Relaxed structures: I4/mmm Pt2Si(101) on Fd-3m LaNi2(110)

8 cells of Pt2Si(101) on 3 of LaNi2(110), with [10-1] along [001]; the film is strained by +1.9% and −2.0% in the plane and +0.4% along its normal. The learned potential PET-MAD placed the film on the substrate, for up to three pairs of terminations. DFT then relaxed up to 6 Å on each side of the interface, with the rest of the substrate held and the rest of the film rigid, and the same atoms of each slab alone.

The interface (30 La, 60 Ni, 64 Pt and 32 Si atoms), relaxed in r2SCAN+rVV10:
186
Lattice="0 7.2767 0 -15.4363 0 0 0 0 38.4" pbc="T T F"
La -12.855 3.309 7.109
La -7.709 3.309 7.109
La -2.564 3.309 7.109
La -15.426 5.798 7.094
La -10.281 5.798 7.094
La -5.135 5.798 7.094
Ni -14.146 0.91 7.632
Ni -11.571 0.904 7.637
Ni -9 0.91 7.632
Ni -6.426 0.904 7.637
Ni -3.855 0.91 7.632
Ni -1.28 0.904 7.637
Ni -15.428 2.845 8.553
Ni -10.282 2.845 8.553
Ni -5.137 2.845 8.553
Ni -12.855 6.25 8.55
Ni -7.71 6.25 8.55
Ni -2.564 6.25 8.55
Ni -14.146 4.546 9.745
Ni -11.574 4.55 9.745
Ni -9.001 4.546 9.745
Ni -6.428 4.55 9.745
Ni -3.855 4.546 9.745
Ni -1.283 4.55 9.745
La -12.85 1.86 9.978
La -7.705 1.86 9.978
La -2.559 1.86 9.978
La -15.422 7.232 9.978
La -10.277 7.232 9.978
La -5.131 7.232 9.978
Ni -15.431 2.772 11.169
Ni -10.286 2.772 11.169
Ni -5.14 2.772 11.169
Ni -12.858 6.324 11.17
Ni -7.712 6.324 11.17
Ni -2.567 6.324 11.17
Ni -14.15 0.91 12.451
Ni -11.577 0.91 12.451
Ni -9.005 0.91 12.451
Ni -6.432 0.91 12.451
Ni -3.859 0.91 12.451
Ni -1.286 0.91 12.451
La -12.864 3.638 12.451
La -7.718 3.638 12.451
La -2.573 3.638 12.451
La -10.291 5.458 12.451
La -5.145 5.458 12.451
La 0 5.458 12.451
Ni -10.29 2.735 13.725
Ni -5.136 2.731 13.707
Ni -0.009 2.731 13.707
Ni -12.853 6.361 13.713
Ni -7.728 6.361 13.713
Ni -2.572 6.365 13.728
La -2.571 1.848 15.009
Ni -14.152 4.543 15.026
Ni -6.428 4.543 15.025
Ni -3.843 4.539 15.038
Ni -1.299 4.539 15.038
La -15.41 7.231 15.028
La -10.289 7.232 15.024
La -5.169 7.231 15.028
La -12.888 1.926 15.056
La -7.691 1.926 15.056
Ni -11.559 4.55 15.075
Ni -9.02 4.55 15.075
Ni -15.404 2.799 16.233
Ni -5.174 2.799 16.233
Ni -12.905 6.284 16.221
Ni -7.672 6.284 16.221
Ni -10.288 2.737 16.271
Ni -2.57 6.34 16.27
Ni -14.174 0.889 17.436
Ni -11.752 0.881 17.429
Ni -8.823 0.881 17.429
Ni -6.402 0.889 17.436
Ni -3.907 0.899 17.501
Ni -1.232 0.899 17.502
La -4.981 5.527 17.793
La -0.157 5.527 17.794
La -2.57 3.144 17.928
La -12.627 3.547 17.995
La -7.947 3.548 17.996
La -10.287 6.055 18.058
Ni -10.287 2.167 18.748
Ni -15.175 2.631 18.66
Ni -5.399 2.63 18.66
Ni -13.068 6.387 18.653
Ni -7.505 6.386 18.652
Ni -2.57 6.645 18.816
Pt -4.404 0.868 20.113
Pt -0.729 0.866 20.112
Pt -12.228 0.983 20.1
Pt -8.341 0.983 20.098
Pt -2.566 4.546 20.345
Pt -14.248 4.593 20.29
Pt -6.321 4.593 20.29
Pt -10.285 4.443 20.375
Si -14.196 2.106 20.807
Si -6.374 2.106 20.808
Si -12.233 5.787 20.792
Si -8.337 5.786 20.792
Si -4.441 5.845 20.948
Si -0.692 5.845 20.949
Si -10.284 2.06 21.009
Si -2.566 2.099 21.006
Pt -10.284 6.938 21.727
Pt -12.278 3.282 21.793
Pt -8.291 3.282 21.793
Pt -4.498 3.306 21.823
Pt -0.634 3.306 21.823
Pt -14.14 7.012 21.759
Pt -6.429 7.012 21.759
Pt -2.566 7.031 21.869
Pt -12.214 5.727 23.341
Pt -8.355 5.727 23.341
Pt -14.155 2.082 23.392
Pt -10.285 2.098 23.414
Pt -6.414 2.082 23.392
Pt -4.507 5.763 23.407
Pt -0.626 5.763 23.408
Pt -2.566 2.14 23.456
Si -12.223 3.359 24.23
Si -8.347 3.359 24.23
Si -4.516 3.367 24.247
Si -0.616 3.366 24.247
Si -14.119 6.996 24.224
Si -10.284 6.981 24.214
Si -6.45 6.996 24.224
Si -2.567 6.997 24.279
Pt -12.214 0.983 25.057
Pt -8.355 0.983 25.057
Pt -4.496 0.983 25.057
Pt -0.637 0.983 25.057
Pt -14.144 4.622 25.057
Pt -10.285 4.622 25.057
Pt -6.426 4.622 25.057
Pt -2.566 4.622 25.057
Pt -12.214 3.489 26.695
Pt -8.355 3.489 26.695
Pt -4.496 3.489 26.695
Pt -0.637 3.489 26.695
Pt -14.144 7.127 26.695
Pt -10.285 7.127 26.695
Pt -6.426 7.127 26.695
Pt -2.566 7.127 26.695
Si -12.215 1.112 27.502
Si -8.356 1.112 27.502
Si -4.497 1.112 27.502
Si -0.637 1.112 27.502
Si -14.144 4.75 27.502
Si -10.285 4.75 27.502
Si -6.426 4.75 27.502
Si -2.567 4.75 27.502
Pt -14.144 2.371 28.351
Pt -10.285 2.371 28.351
Pt -6.426 2.371 28.351
Pt -2.567 2.371 28.351
Pt -12.215 6.01 28.351
Pt -8.356 6.01 28.351
Pt -4.497 6.01 28.351
Pt -0.637 6.01 28.351
Pt -12.216 1.126 29.921
Pt -8.357 1.126 29.921
Pt -4.497 1.126 29.921
Pt -0.638 1.126 29.921
Pt -14.145 4.764 29.921
Pt -10.286 4.764 29.921
Pt -6.427 4.764 29.921
Pt -2.568 4.764 29.921
Si -14.145 2.28 30.887
Si -10.286 2.28 30.887
Si -6.427 2.28 30.887
Si -2.568 2.28 30.887
Si -12.215 5.919 30.887
Si -8.356 5.919 30.887
Si -4.497 5.919 30.887
Si -0.638 5.919 30.887
Pt -12.216 3.53 31.37
Pt -8.357 3.53 31.37
Pt -4.498 3.53 31.37
Pt -0.639 3.53 31.37
Pt -14.145 7.169 31.37
Pt -10.286 7.169 31.37
Pt -6.427 7.169 31.37
Pt -2.568 7.169 31.37

The strained slab of I4/mmm Pt2Si(101) alone (64 Pt and 32 Si atoms), relaxed in r2SCAN+rVV10:
96
Lattice="0 7.2767 0 -15.4363 0 0 0 0 24" pbc="T T F"
Pt -12.213 0.934 6.493
Pt -8.354 0.934 6.493
Pt -4.494 0.934 6.493
Pt -0.635 0.934 6.493
Pt -14.142 4.572 6.493
Pt -10.283 4.572 6.493
Pt -6.424 4.572 6.493
Pt -2.565 4.572 6.493
Si -14.142 2.185 7.01
Si -10.283 2.185 7.01
Si -6.424 2.185 7.01
Si -2.565 2.185 7.01
Si -12.213 5.823 7.01
Si -8.354 5.823 7.01
Si -4.494 5.823 7.01
Si -0.635 5.823 7.01
Pt -12.212 3.354 7.935
Pt -8.353 3.354 7.935
Pt -4.494 3.354 7.935
Pt -0.635 3.354 7.935
Pt -14.142 6.992 7.935
Pt -10.283 6.992 7.935
Pt -6.424 6.992 7.935
Pt -2.565 6.992 7.935
Pt -14.142 2.118 9.525
Pt -10.283 2.118 9.525
Pt -6.424 2.118 9.525
Pt -2.565 2.118 9.525
Pt -12.212 5.757 9.525
Pt -8.353 5.757 9.525
Pt -4.494 5.757 9.525
Pt -0.635 5.757 9.525
Si -12.212 3.367 10.364
Si -8.353 3.367 10.364
Si -4.494 3.367 10.364
Si -0.635 3.367 10.364
Si -14.142 7.005 10.364
Si -10.283 7.005 10.364
Si -6.424 7.005 10.364
Si -2.565 7.005 10.364
Pt -12.212 0.985 11.181
Pt -8.353 0.985 11.181
Pt -4.494 0.985 11.181
Pt -0.635 0.985 11.181
Pt -14.142 4.623 11.181
Pt -10.283 4.623 11.181
Pt -6.424 4.623 11.181
Pt -2.565 4.623 11.181
Pt -12.212 3.49 12.82
Pt -8.353 3.49 12.82
Pt -4.494 3.49 12.82
Pt -0.635 3.49 12.82
Pt -14.142 7.129 12.82
Pt -10.283 7.129 12.82
Pt -6.424 7.129 12.82
Pt -2.565 7.129 12.82
Si -12.213 1.114 13.627
Si -8.354 1.114 13.627
Si -4.495 1.114 13.627
Si -0.636 1.114 13.627
Si -14.142 4.752 13.627
Si -10.283 4.752 13.627
Si -6.424 4.752 13.627
Si -2.565 4.752 13.627
Pt -14.142 2.373 14.476
Pt -10.283 2.373 14.476
Pt -6.424 2.373 14.476
Pt -2.565 2.373 14.476
Pt -12.213 6.011 14.476
Pt -8.354 6.011 14.476
Pt -4.495 6.011 14.476
Pt -0.636 6.011 14.476
Pt -12.214 1.128 16.046
Pt -8.355 1.128 16.046
Pt -4.496 1.128 16.046
Pt -0.637 1.128 16.046
Pt -14.143 4.766 16.046
Pt -10.284 4.766 16.046
Pt -6.425 4.766 16.046
Pt -2.566 4.766 16.046
Si -14.143 2.282 17.012
Si -10.284 2.282 17.012
Si -6.425 2.282 17.012
Si -2.566 2.282 17.012
Si -12.214 5.92 17.012
Si -8.354 5.92 17.012
Si -4.495 5.92 17.012
Si -0.636 5.92 17.012
Pt -12.214 3.532 17.495
Pt -8.355 3.532 17.495
Pt -4.496 3.532 17.495
Pt -0.637 3.532 17.495
Pt -14.144 7.17 17.495
Pt -10.284 7.17 17.495
Pt -6.425 7.17 17.495
Pt -2.566 7.17 17.495

The interface (30 La, 60 Ni, 64 Pt and 32 Si atoms), relaxed in r2SCAN+rVV10:
186
Lattice="0 7.2767 0 -15.4363 0 0 0 0 38.4" pbc="T T F"
La -12.862 2.178 6.926
La -7.717 2.178 6.926
La -2.572 2.178 6.926
Ni -15.433 2.764 6.882
Ni -10.288 2.764 6.882
Ni -5.142 2.764 6.882
Ni -12.856 6.356 6.887
Ni -7.711 6.356 6.887
Ni -2.565 6.356 6.887
La -15.433 6.934 6.933
La -10.288 6.934 6.933
La -5.142 6.934 6.933
Ni -14.148 4.556 7.929
Ni -11.579 4.553 7.927
Ni -9.003 4.556 7.929
Ni -6.433 4.553 7.927
Ni -3.858 4.556 7.929
Ni -1.288 4.553 7.927
Ni -10.291 2.61 9.149
Ni -5.146 2.61 9.149
Ni 0 2.61 9.149
Ni -12.865 6.485 9.155
Ni -7.72 6.485 9.155
Ni -2.574 6.485 9.155
La -12.859 3.519 10.23
La -7.714 3.519 10.23
La -2.568 3.519 10.23
La -15.433 5.572 10.233
La -10.288 5.572 10.233
La -5.143 5.572 10.233
Ni -14.153 0.911 10.309
Ni -11.578 0.909 10.311
Ni -9.008 0.911 10.309
Ni -6.433 0.909 10.311
Ni -3.862 0.911 10.309
Ni -1.287 0.909 10.311
Ni -10.291 2.729 11.601
Ni -5.145 2.729 11.601
Ni 0 2.729 11.601
Ni -12.864 6.367 11.601
Ni -7.718 6.367 11.601
Ni -2.573 6.367 11.601
La -10.291 0 12.887
La -5.145 0 12.887
La 0 0 12.887
La -12.864 1.819 12.887
La -7.718 1.819 12.887
La -2.573 1.819 12.887
Ni -14.15 4.548 12.887
Ni -11.577 4.548 12.887
Ni -9.005 4.548 12.887
Ni -6.432 4.548 12.887
Ni -3.859 4.548 12.887
Ni -1.286 4.548 12.887
Ni -10.336 2.733 14.085
Ni -5.124 2.726 14.148
Ni -0.036 2.735 14.131
Ni -12.885 6.365 14.12
Ni -7.713 6.392 14.09
Ni -2.577 6.378 14.164
Ni -8.96 0.859 15.416
La -7.661 3.604 15.372
Ni -14.123 0.914 15.491
Ni -11.547 0.946 15.491
Ni -1.307 0.898 15.53
La -13.024 3.56 15.504
La -10.367 5.498 15.527
La -5.067 5.611 15.517
Ni -3.865 0.927 15.601
Ni -6.401 0.967 15.569
La -2.623 3.548 15.57
La -0.092 5.679 15.601
Ni -10.069 2.63 16.483
Ni -7.7 6.423 16.549
Ni -0.002 2.689 16.618
Ni -12.721 6.389 16.6
Ni -5.06 2.784 16.707
Ni -2.652 6.32 16.757
Ni -9.114 4.629 17.793
Ni -6.44 4.765 17.797
Ni -14.286 4.445 17.872
Ni -1.3 4.447 17.865
La -2.159 1.674 18.298
Ni -3.911 4.558 18.271
La -11.775 2.804 18.389
La -9.667 7.166 18.409
La -7.559 2.615 18.476
La -5.425 7.087 18.501
La -14.188 7.263 18.485
Ni -11.85 5.358 18.658
Pt -2.095 4.446 20.236
Pt -9.804 4.386 20.295
Pt -5.852 4.387 20.303
Pt -13.707 4.429 20.355
Pt -11.765 0.749 20.528
Pt -7.829 0.726 20.664
Pt -3.927 0.84 20.719
Pt -0.233 0.842 20.731
Si -11.754 5.603 21.046
Si -7.822 5.558 21.023
Si -9.813 2.021 21.099
Si -13.671 2.059 21.14
Si -3.959 5.634 21.109
Si -0.187 5.652 21.127
Si -5.89 2.046 21.182
Si -2.079 2.236 21.264
Pt -11.734 3.239 22.013
Pt -7.86 3.25 21.982
Pt -9.813 6.758 22.01
Pt -4.015 3.321 22.094
Pt -0.135 3.332 22.054
Pt -13.664 6.81 22.058
Pt -5.908 6.757 22.052
Pt -2.082 6.78 22.103
Pt -13.658 2.013 23.634
Pt -9.791 1.98 23.595
Pt -5.954 1.998 23.635
Pt -11.73 5.617 23.633
Pt -7.872 5.615 23.621
Pt -2.07 2.023 23.671
Pt -4.011 5.646 23.692
Pt -0.139 5.653 23.684
Si -11.713 3.255 24.48
Si -7.882 3.257 24.475
Si -4.024 3.256 24.517
Si -0.139 3.266 24.506
Si -13.637 6.898 24.489
Si -9.798 6.886 24.466
Si -5.959 6.89 24.487
Si -2.079 6.894 24.515
Pt -11.728 0.884 25.31
Pt -7.869 0.884 25.31
Pt -4.01 0.884 25.31
Pt -0.15 0.884 25.31
Pt -13.657 4.523 25.31
Pt -9.798 4.523 25.31
Pt -5.939 4.523 25.31
Pt -2.08 4.523 25.31
Pt -11.728 3.39 26.949
Pt -7.869 3.39 26.949
Pt -4.01 3.39 26.949
Pt -0.15 3.39 26.949
Pt -13.657 7.028 26.949
Pt -9.798 7.028 26.949
Pt -5.939 7.028 26.949
Pt -2.08 7.028 26.949
Si -11.728 1.013 27.756
Si -7.869 1.013 27.756
Si -4.01 1.013 27.756
Si -0.151 1.013 27.756
Si -13.658 4.652 27.756
Si -9.799 4.652 27.756
Si -5.94 4.652 27.756
Si -2.08 4.652 27.756
Pt -13.658 2.272 28.605
Pt -9.799 2.272 28.605
Pt -5.94 2.272 28.605
Pt -2.081 2.272 28.605
Pt -11.728 5.911 28.605
Pt -7.869 5.911 28.605
Pt -4.01 5.911 28.605
Pt -0.151 5.911 28.605
Pt -11.729 1.027 30.175
Pt -7.87 1.027 30.175
Pt -4.011 1.027 30.175
Pt -0.152 1.027 30.175
Pt -13.659 4.665 30.175
Pt -9.8 4.665 30.175
Pt -5.941 4.665 30.175
Pt -2.082 4.665 30.175
Si -13.658 2.181 31.14
Si -9.799 2.181 31.14
Si -5.94 2.181 31.14
Si -2.081 2.181 31.14
Si -11.729 5.82 31.14
Si -7.87 5.82 31.14
Si -4.011 5.82 31.14
Si -0.152 5.82 31.14
Pt -11.729 3.431 31.624
Pt -7.87 3.431 31.624
Pt -4.011 3.431 31.624
Pt -0.152 3.431 31.624
Pt -13.659 7.07 31.624
Pt -9.8 7.07 31.624
Pt -5.941 7.07 31.624
Pt -2.082 7.07 31.624
